Relaxed structures: F-43m GaAs(111)B on F-43m InP(111)A

4 cells of GaAs(111)B on 4 of InP(111)A, with [1-10] along [10-1]; the film is strained by +4.2% and +4.2% in the plane and −1.7% along its normal. The learned potential PET-MAD placed the film on the substrate, for up to three pairs of terminations. DFT then relaxed up to 6 Å on each side of the interface, with the rest of the substrate held and the rest of the film rigid, and the same atoms of each slab alone.

The interface (28 As, 28 Ga, 28 In and 28 P atoms), relaxed in r2SCAN+rVV10:
112
Lattice="8.3241 0 0 4.162 7.2089 0 0 0 57.6" pbc="T T F"
In 2.091 1.187 6.589
P 10.403 6.005 7.667
P 4.055 2.339 7.884
P 8.444 2.329 7.876
P 6.247 6.134 7.888
In 6.249 3.601 8.4
In 10.407 3.769 8.81
In 8.472 7.127 8.815
In 12.339 7.119 8.811
P 6.243 3.603 11.095
P 2.084 3.61 11.34
P 4.159 7.205 11.339
P 8.328 7.207 11.341
In 2.081 1.202 12.108
In 6.243 1.202 12.108
In 4.162 4.806 12.108
In 8.324 4.806 12.108
P 2.081 1.202 14.657
P 6.243 1.202 14.657
P 4.162 4.806 14.657
P 8.324 4.806 14.657
In 4.162 2.403 15.507
In 8.324 2.403 15.507
In 6.243 6.007 15.507
In 10.405 6.007 15.507
P 4.162 2.403 18.056
P 8.324 2.403 18.056
P 6.243 6.007 18.056
P 10.405 6.007 18.056
In 0 0 18.905
In 4.162 0 18.905
In 2.081 3.604 18.905
In 6.243 3.604 18.905
P 0 0 21.454
P 4.162 0 21.454
P 2.081 3.604 21.454
P 6.243 3.604 21.454
In 2.081 1.202 22.303
In 6.243 1.202 22.303
In 4.162 4.806 22.303
In 8.324 4.806 22.303
P 2.076 1.2 24.843
P 6.244 1.201 24.843
P 4.161 4.809 24.843
P 8.324 4.807 24.882
In 4.158 2.402 25.668
In 8.321 2.389 25.71
In 6.228 6.014 25.71
In 10.416 6.016 25.711
P 4.156 2.404 28.207
P 8.318 2.296 28.267
P 6.144 6.062 28.267
P 10.5 6.066 28.267
Ga 8.322 0.004 29.045
In 6.236 3.605 29.045
In 10.398 3.607 29.042
In 8.32 7.207 29.042
As 8.322 0.005 31.541
As 4.16 0.005 31.671
As 6.242 3.611 31.673
As 10.402 3.611 31.671
Ga 2.066 1.2 32.38
Ga 6.256 1.201 32.381
Ga 4.161 4.827 32.381
Ga 8.325 4.813 32.41
As 2.084 1.209 34.84
As 6.261 1.21 34.841
As 4.173 4.827 34.841
As 8.335 4.818 34.859
Ga 4.176 2.417 35.599
Ga 8.338 2.417 35.599
Ga 6.256 6.021 35.599
Ga 10.418 6.021 35.599
As 4.175 2.416 38.045
As 8.337 2.416 38.045
As 6.256 6.021 38.045
As 10.418 6.021 38.045
Ga 0.013 0.014 38.807
Ga 4.176 0.014 38.807
Ga 2.094 3.618 38.807
Ga 6.256 3.618 38.807
As 0.013 0.013 41.253
As 4.175 0.013 41.253
As 2.094 3.618 41.253
As 6.256 3.618 41.253
Ga 2.095 1.215 42.014
Ga 6.257 1.215 42.014
Ga 4.176 4.82 42.014
Ga 8.338 4.82 42.014
As 2.094 1.215 44.461
As 6.256 1.215 44.461
As 4.175 4.819 44.461
As 8.337 4.819 44.461
Ga 4.176 2.417 45.222
Ga 8.338 2.417 45.222
Ga 6.256 6.021 45.222
Ga 10.418 6.021 45.222
As 4.176 2.423 47.668
As 8.338 2.419 47.658
As 6.255 6.023 47.668
As 10.423 6.024 47.668
Ga 4.178 0.017 48.405
Ga 0.015 0.016 48.47
Ga 2.097 3.623 48.468
Ga 6.256 3.622 48.469
As 4.173 0.021 50.898
Ga 1.928 1.318 51.028
Ga 6.421 1.32 51.028
As 2.28 3.733 50.957
As 6.067 3.732 50.957
Ga 8.334 4.637 51.023
As 4.173 7.01 50.959

The strained slab of F-43m GaAs(111)B alone (28 As and 28 Ga atoms), relaxed in r2SCAN+rVV10:
56
Lattice="8.3241 0 0 4.162 7.2089 0 0 0 33.6" pbc="T T F"
Ga 8.293 2.391 6.498
As 4.156 0.003 7.42
As 8.317 0.141 7.697
As 6.356 3.537 7.696
As 10.249 3.521 7.693
Ga 4.143 4.801 8.108
Ga 2.218 1.115 8.505
Ga 6.093 1.122 8.512
Ga 8.311 4.977 8.505
As 4.149 4.805 10.709
As 2.077 1.201 10.937
As 6.23 1.202 10.943
As 8.315 4.814 10.936
Ga 4.156 2.407 11.632
Ga 8.318 2.407 11.632
Ga 6.237 6.011 11.632
Ga 10.399 6.011 11.632
As 4.156 2.406 14.078
As 8.318 2.406 14.078
As 6.237 6.011 14.078
As 10.399 6.011 14.078
Ga 4.156 0.004 14.84
Ga 8.318 0.004 14.84
Ga 6.237 3.609 14.84
Ga 10.399 3.609 14.84
As 4.156 0.004 17.286
As 8.318 0.004 17.286
As 6.237 3.608 17.286
As 10.399 3.608 17.286
Ga 2.075 1.206 18.047
Ga 6.237 1.206 18.047
Ga 4.156 4.81 18.047
Ga 8.318 4.81 18.047
As 2.075 1.205 20.494
As 6.237 1.205 20.494
As 4.156 4.809 20.494
As 8.318 4.809 20.494
Ga 4.156 2.407 21.255
Ga 8.318 2.407 21.255
Ga 6.237 6.011 21.255
Ga 10.399 6.011 21.255
As 4.156 2.413 23.701
As 8.319 2.409 23.691
As 6.236 6.013 23.701
As 10.404 6.014 23.701
Ga 4.158 0.007 24.438
Ga 8.32 0.006 24.503
Ga 6.236 3.612 24.502
Ga 10.401 3.613 24.501
As 4.153 0.011 26.931
As 2.26 3.724 26.99
As 6.048 3.723 26.99
As 4.154 7 26.992
Ga 1.909 1.308 27.061
Ga 6.401 1.31 27.061
Ga 8.314 4.627 27.056

The interface (28 As, 28 Ga, 28 In and 28 P atoms), relaxed in r2SCAN+rVV10:
112
Lattice="8.3241 0 0 4.162 7.2089 0 0 0 60.48" pbc="T T F"
P 4.209 2.432 6.833
P 8.28 2.431 6.83
P 6.242 5.951 6.829
In 0.385 0.223 7.931
In 3.786 0.215 7.923
In 2.081 3.165 7.929
In 6.245 3.604 7.906
P 10.407 3.626 10.44
P 8.344 7.197 10.439
P 12.468 7.197 10.441
P 6.245 3.603 10.467
In 2.082 1.201 11.306
In 6.243 1.217 11.291
In 4.178 4.798 11.29
In 8.311 4.798 11.29
P 2.081 1.202 13.846
P 6.243 1.202 13.846
P 4.162 4.806 13.846
P 8.324 4.806 13.846
In 4.162 2.403 14.696
In 8.324 2.403 14.696
In 6.243 6.007 14.696
In 10.405 6.007 14.696
P 4.162 2.403 17.245
P 8.324 2.403 17.245
P 6.243 6.007 17.245
P 10.405 6.007 17.245
In 0 0 18.094
In 4.162 0 18.094
In 2.081 3.604 18.094
In 6.243 3.604 18.094
P 0 0 20.643
P 4.162 0 20.643
P 2.081 3.604 20.643
P 6.243 3.604 20.643
In 2.081 1.202 21.492
In 6.243 1.202 21.492
In 4.162 4.806 21.492
In 8.324 4.806 21.492
P 2.081 1.202 24.041
P 6.243 1.202 24.041
P 4.162 4.806 24.041
P 8.324 4.806 24.041
In 4.16 2.402 24.882
In 8.323 2.398 24.888
In 6.238 6.008 24.887
In 10.407 6.008 24.888
P 4.158 2.403 27.43
P 8.321 2.393 27.442
P 6.231 6.012 27.442
P 10.412 6.013 27.443
In 8.32 0 28.33
In 6.239 3.604 28.27
In 10.399 3.605 28.271
In 8.319 7.206 28.27
As 4.157 0.002 30.908
P 8.319 0.001 30.912
As 6.239 3.606 30.908
As 10.399 3.605 30.909
Ga 2.035 1.179 31.637
Ga 6.281 1.18 31.636
Ga 8.321 4.809 31.641
Ga 4.158 4.855 31.636
As 2.075 1.202 34.096
As 6.251 1.202 34.096
As 4.163 4.817 34.095
As 8.325 4.81 34.1
Ga 4.165 2.408 34.836
Ga 8.327 2.409 34.849
Ga 6.247 6.012 34.85
Ga 10.409 6.012 34.849
As 4.179 2.417 37.304
As 8.342 2.417 37.304
As 6.261 6.021 37.304
As 10.423 6.021 37.304
Ga 0.018 0.015 38.066
Ga 4.18 0.015 38.066
Ga 2.099 3.619 38.066
Ga 6.261 3.619 38.066
As 0.017 0.014 40.512
As 4.18 0.014 40.512
As 2.099 3.618 40.512
As 6.26 3.618 40.512
Ga 2.099 1.216 41.273
Ga 6.261 1.216 41.273
Ga 4.18 4.821 41.273
Ga 8.342 4.821 41.273
As 2.099 1.216 43.72
As 6.261 1.216 43.72
As 4.179 4.82 43.72
As 8.342 4.82 43.72
Ga 4.18 2.418 44.481
Ga 8.342 2.418 44.481
Ga 6.261 6.022 44.481
Ga 10.423 6.022 44.481
As 4.179 2.417 46.928
As 8.342 2.417 46.928
As 6.261 6.021 46.928
As 10.423 6.021 46.928
Ga 0.017 0.011 47.665
Ga 4.179 0.014 47.657
Ga 2.099 3.618 47.658
Ga 6.259 3.62 47.662
As 4.177 0.021 50.229
As 2.194 3.681 50.182
As 6.162 3.683 50.189
As 4.177 7.119 50.195
Ga 2.028 1.265 50.488
Ga 6.325 1.265 50.487
Ga 8.341 4.747 50.479
Ga 4.176 4.825 51.406
As 4.141 4.775 53.675

The strained slab of F-43m GaAs(111)B alone (28 As and 28 Ga atoms), relaxed in r2SCAN+rVV10:
56
Lattice="8.3241 0 0 4.162 7.2089 0 0 0 38.4" pbc="T T F"
As 6.272 3.622 7.725
As 10.342 3.614 7.726
As 8.3 7.15 7.726
Ga 8.309 4.798 8.743
Ga 2.58 1.49 8.759
Ga 5.712 1.487 8.755
Ga 4.144 4.205 8.755
As 2.035 1.177 11.134
As 6.263 1.178 11.131
As 4.15 4.838 11.13
As 8.313 4.801 11.181
Ga 4.151 2.399 11.883
Ga 8.313 2.422 11.894
Ga 6.252 5.991 11.894
Ga 10.376 5.992 11.894
As 4.155 2.402 14.351
As 8.317 2.402 14.351
As 6.236 6.007 14.351
As 10.398 6.007 14.351
Ga 4.155 0 15.113
Ga 8.317 0 15.113
Ga 6.236 3.604 15.113
Ga 10.398 3.604 15.113
As 6.236 3.604 17.559
As 10.398 3.604 17.559
As 8.317 7.208 17.559
As 12.479 7.208 17.559
Ga 2.074 1.201 18.321
Ga 6.236 1.201 18.321
Ga 4.155 4.806 18.321
Ga 8.317 4.806 18.321
As 2.074 1.201 20.767
As 6.236 1.201 20.767
As 4.155 4.805 20.767
As 8.317 4.805 20.767
Ga 4.155 2.403 21.529
Ga 8.317 2.403 21.529
Ga 6.236 6.007 21.529
Ga 10.398 6.007 21.529
As 4.155 2.402 23.975
As 8.317 2.402 23.975
As 6.236 6.007 23.975
As 10.398 6.007 23.975
Ga 6.235 3.605 24.709
Ga 10.399 3.603 24.705
Ga 8.317 7.208 24.704
Ga 12.479 7.205 24.712
As 2.17 3.666 27.23
As 6.137 3.668 27.236
As 4.153 7.104 27.242
As 4.152 0.007 27.276
Ga 6.301 1.25 27.534
Ga 2.003 1.25 27.535
Ga 8.316 4.733 27.526
Ga 4.152 4.81 28.453
As 4.116 4.76 30.722

The interface (28 As, 28 Ga, 28 In and 28 P atoms), relaxed in r2SCAN+rVV10:
112
Lattice="8.3241 0 0 4.162 7.2089 0 0 0 57.6" pbc="T T F"
P 4.209 2.432 6.596
P 8.28 2.431 6.593
P 6.242 5.951 6.593
In 0.385 0.223 7.694
In 3.786 0.215 7.686
In 2.081 3.165 7.693
In 6.245 3.604 7.669
P 6.245 3.603 10.23
P 10.407 3.626 10.203
P 8.344 7.197 10.202
P 12.468 7.197 10.204
In 2.082 1.201 11.069
In 6.243 1.217 11.054
In 4.178 4.798 11.053
In 8.311 4.798 11.053
P 2.081 1.202 13.609
P 6.243 1.202 13.609
P 4.162 4.806 13.609
P 8.324 4.806 13.609
In 4.162 2.403 14.459
In 8.324 2.403 14.459
In 6.243 6.007 14.459
In 10.405 6.007 14.459
P 4.162 2.403 17.008
P 8.324 2.403 17.008
P 6.243 6.007 17.008
P 10.405 6.007 17.008
In 0 0 17.857
In 4.162 0 17.857
In 2.081 3.604 17.857
In 6.243 3.604 17.857
P 0 0 20.406
P 4.162 0 20.406
P 2.081 3.604 20.406
P 6.243 3.604 20.406
In 2.081 1.202 21.256
In 6.243 1.202 21.256
In 4.162 4.806 21.256
In 8.324 4.806 21.256
P 2.081 1.202 23.804
P 6.243 1.202 23.804
P 4.162 4.806 23.804
P 8.324 4.806 23.804
In 8.345 2.411 24.513
In 4.133 2.392 24.678
In 6.263 6.017 24.685
In 10.38 5.987 24.736
P 8.298 2.507 26.972
P 4.021 2.347 27.26
P 6.266 6.105 27.254
P 10.317 5.883 27.366
In 8.221 0.066 27.759
In 6.121 3.645 27.779
In 4.208 0.034 28.363
In 1.982 3.433 28.406
P 8.69 1.269 29.892
Ga 6.972 2.844 29.998
As 4.508 0.205 31.332
As 2.464 3.82 31.308
As 0.392 0.267 31.95
As 6.655 3.803 32.137
Ga 4.462 4.971 32.322
Ga 8.833 5.069 32.338
Ga 2.557 1.496 32.374
Ga 6.521 1.31 32.561
As 2.508 1.48 34.848
As 4.526 5.069 34.825
As 8.753 5.086 34.826
As 6.592 1.426 34.974
Ga 4.556 2.665 35.623
Ga 8.718 2.665 35.623
Ga 6.637 6.269 35.623
Ga 10.799 6.269 35.623
As 4.556 2.664 38.07
As 8.718 2.664 38.07
As 6.637 6.268 38.07
As 10.799 6.268 38.07
Ga 0.394 0.262 38.831
Ga 4.556 0.262 38.831
Ga 2.475 3.866 38.831
Ga 6.637 3.866 38.831
As 0.394 0.261 41.278
As 4.556 0.261 41.278
As 2.475 3.865 41.278
As 6.637 3.865 41.278
Ga 2.475 1.463 42.039
Ga 6.637 1.463 42.039
Ga 4.556 5.068 42.039
Ga 8.718 5.068 42.039
As 2.475 1.462 44.486
As 6.637 1.462 44.486
As 4.556 5.067 44.486
As 8.718 5.067 44.486
Ga 4.556 2.665 45.247
Ga 8.718 2.665 45.247
Ga 6.637 6.269 45.247
Ga 10.799 6.269 45.247
As 4.561 2.667 47.692
As 8.717 2.666 47.693
As 6.638 6.271 47.683
As 10.8 6.275 47.693
Ga 2.477 3.869 48.43
Ga 0.394 0.265 48.494
Ga 4.559 0.267 48.492
Ga 6.639 3.868 48.495
As 2.473 3.873 50.923
As 4.742 0.377 50.982
As 8.529 0.376 50.981
Ga 2.472 1.28 51.048
As 6.635 3.653 50.983
Ga 4.72 5.172 51.052
Ga 8.552 5.17 51.052
